Relaxed crystal structures

Sc3MgAs4 (Pm-3m), relaxed in r2SCAN:
{"group": "Pm-3m", "cell": {"a": 5.487}, "sites": [["Mg", "1a", 0, 0, 0], ["Sc", "3c", 0, 0.5, 0.5], ["As", "1b", 0.5, 0.5, 0.5], ["As", "3d", 0.5, 0, 0]]}

LuSc3As4 (Pm-3m), relaxed in r2SCAN:
{"group": "Pm-3m", "cell": {"a": 5.535}, "sites": [["Lu", "1a", 0, 0, 0], ["Sc", "3c", 0, 0.5, 0.5], ["As", "1b", 0.5, 0.5, 0.5], ["As", "3d", 0.5, 0, 0]]}

LuSc3Sb4 (Pm-3m), relaxed in r2SCAN:
{"group": "Pm-3m", "cell": {"a": 5.943}, "sites": [["Lu", "1a", 0, 0, 0], ["Sc", "3c", 0, 0.5, 0.5], ["Sb", "1b", 0.5, 0.5, 0.5], ["Sb", "3d", 0.5, 0, 0]]}

Sc3ZrP4 (Pm-3m), relaxed in r2SCAN:
{"group": "Pm-3m", "cell": {"a": 5.302}, "sites": [["Zr", "1a", 0, 0, 0], ["Sc", "3c", 0, 0.5, 0.5], ["P", "1b", 0.5, 0.5, 0.5], ["P", "3d", 0.5, 0, 0]]}

Sc3NbP4 (Pm-3m), relaxed in r2SCAN:
{"group": "Pm-3m", "cell": {"a": 5.228}, "sites": [["Nb", "1a", 0, 0, 0], ["Sc", "3c", 0, 0.5, 0.5], ["P", "1b", 0.5, 0.5, 0.5], ["P", "3d", 0.5, 0, 0]]}

LiSc3S4 (R-3m), relaxed in r2SCAN:
{"group": "R-3m", "cell": {"a": 3.686, "c": 36.261}, "sites": [["Sc", "3a", 0, 0, 0], ["Sc", "6c", 0, 0, 0.2498], ["S", "6c", 0, 0, 0.1231], ["S", "6c", 0, 0, 0.3749], ["Li", "3b", 0, 0, 0.5]]}

Sc3ZrP4 (Cmmm), relaxed in r2SCAN:
{"group": "Cmmm", "cell": {"a": 7.513, "b": 10.6, "c": 3.748}, "sites": [["Zr", "2a", 0, 0, 0], ["Sc", "2b", 0.5, 0, 0], ["Sc", "4f", 0.25, 0.25, 0.5], ["P", "4h", 0.2503, 0, 0.5], ["P", "4i", 0, 0.25, 0]]}

Sc3HfP4 (Cmmm), relaxed in r2SCAN:
{"group": "Cmmm", "cell": {"a": 7.486, "b": 10.563, "c": 3.736}, "sites": [["Hf", "2a", 0, 0, 0], ["Sc", "2b", 0.5, 0, 0], ["Sc", "4f", 0.25, 0.25, 0.5], ["P", "4h", 0.2476, 0, 0.5], ["P", "4i", 0, 0.2486, 0]]}

Sc3ZrP4 (P63/mmc), relaxed in r2SCAN:
{"group": "P6_3/mmc", "cell": {"a": 3.733, "c": 24.752}, "sites": [["Sc", "2a", 0, 0, 0], ["Sc", "4f", "1/3", "2/3", 0.6242], ["Zr", "2c", "1/3", "2/3", 0.25], ["P", "4f", "1/3", "2/3", 0.0623], ["P", "4e", 0, 0, 0.1863]]}
